Relaxed point defects in Ti5Mn4 (P-31m)

Each is one defect in a periodic cell, named by the atoms that it adds and removes. Nearby atoms may have rearranged, and its site needn't be the most stable one. Unless it was free, the lattice is the bulk crystal's, which may come from another functional.

Cu in place of one Ti atom (CuMn24Ti29, net moment 26.7 μB), relaxed in r2SCAN:
54
Lattice="7.6 0 -5.4076 -3.8 6.5818 -5.4076 3.8 6.5818 5.4076" pbc="T T T"
Ti 3.8 6.582 -8.209
Mn 5.076 4.372 -7.233
Mn 1.249 6.582 -7.233
Mn 5.076 8.791 -7.233
Ti 2.492 4.317 -6.354
Ti 6.415 6.582 -6.354
Ti 2.492 8.847 -6.354
Ti 6.341 2.181 -6.293
Ti -1.282 6.582 -6.293
Ti 6.341 10.983 -6.293
Mn 3.817 2.184 -5.408
Mn -0.017 4.398 -5.408
Ti 3.8 6.582 -5.438
Ti 5.11 4.312 -4.486
Ti 1.179 6.582 -4.486
Ti 5.11 8.852 -4.486
Mn 6.317 2.222 -3.581
Mn 2.541 4.401 -3.612
Mn -1.235 6.582 -3.581
Mn 6.318 6.582 -3.612
Mn 2.541 8.763 -3.612
Mn 6.317 10.942 -3.581
Ti 3.8 2.2 -2.704
Ti 0.005 4.391 -2.704
Ti 7.595 4.391 -2.704
Ti 3.8 6.582 -2.704
Ti 0.005 8.773 -2.704
Ti 7.595 8.773 -2.704
Ti 3.8 10.964 -2.704
Mn 1.283 2.222 -1.827
Mn 5.059 4.401 -1.796
Mn 1.282 6.582 -1.796
Mn 8.835 6.582 -1.827
Mn 5.059 8.763 -1.796
Mn 1.283 10.942 -1.827
Ti 2.49 4.312 -0.922
Ti 6.421 6.582 -0.922
Ti 2.49 8.852 -0.922
Cu 0 0 0
Mn 3.783 2.184 0
Mn 0 4.368 0
Mn 7.617 4.398 0
Ti 3.8 6.582 0.031
Mn 0 8.795 0
Ti 1.259 2.181 0.886
Ti 5.108 4.317 0.947
Ti 1.185 6.582 0.947
Ti 8.882 6.582 0.886
Ti 5.108 8.847 0.947
Ti 1.259 10.983 0.886
Mn 2.524 4.372 1.826
Mn 6.351 6.582 1.826
Mn 2.524 8.791 1.826
Ti 3.8 6.582 2.801

Cu in place of one Mn atom (CuMn23Ti30, net moment 21.7 μB), relaxed in r2SCAN:
54
Lattice="7.6 0 -5.4076 -3.8 6.5818 -5.4076 3.8 6.5818 5.4076" pbc="T T T"
Ti 3.806 6.585 -8.111
Mn 5.022 4.38 -7.251
Mn 1.268 6.592 -7.219
Mn 5.073 8.77 -7.225
Ti 6.298 2.259 -6.333
Ti 2.493 4.324 -6.334
Ti -1.191 6.579 -6.334
Ti 6.408 6.58 -6.333
Ti 2.505 8.851 -6.332
Ti 6.283 10.908 -6.332
Mn 3.81 2.2 -5.408
Mn 0 4.388 -5.404
Ti 3.804 6.58 -5.408
Ti 5.106 4.325 -4.482
Ti 1.187 6.569 -4.483
Ti 5.102 8.843 -4.481
Mn 6.305 2.159 -3.564
Mn 2.542 4.385 -3.59
Mn -1.268 6.591 -3.59
Mn 6.318 6.624 -3.564
Mn 2.525 8.77 -3.597
Mn 6.343 10.966 -3.597
Ti 3.8 2.206 -2.704
Ti 0 4.388 -2.714
Ti 7.6 4.388 -2.693
Ti 3.8 6.575 -2.704
Ti -0.01 8.77 -2.704
Ti 7.611 8.77 -2.704
Ti 3.8 10.97 -2.704
Mn 1.295 2.159 -1.844
Mn 5.058 4.385 -1.817
Mn 1.282 6.624 -1.844
Mn 8.868 6.591 -1.817
Mn 5.075 8.77 -1.811
Mn 1.257 10.966 -1.811
Ti 2.494 4.325 -0.926
Ti 6.413 6.569 -0.925
Ti 2.498 8.843 -0.926
Ti 0 0.004 0
Mn 3.79 2.2 0
Cu 0 4.388 0
Mn 7.6 4.388 -0.003
Ti 3.796 6.58 0
Mn 0 8.764 0
Ti 1.302 2.259 0.926
Ti 5.107 4.324 0.926
Ti 1.192 6.58 0.926
Ti 8.791 6.579 0.926
Ti 5.095 8.851 0.925
Ti 1.317 10.908 0.925
Mn 2.578 4.38 1.844
Mn 6.332 6.592 1.811
Mn 2.527 8.77 1.817
Ti 3.794 6.585 2.704
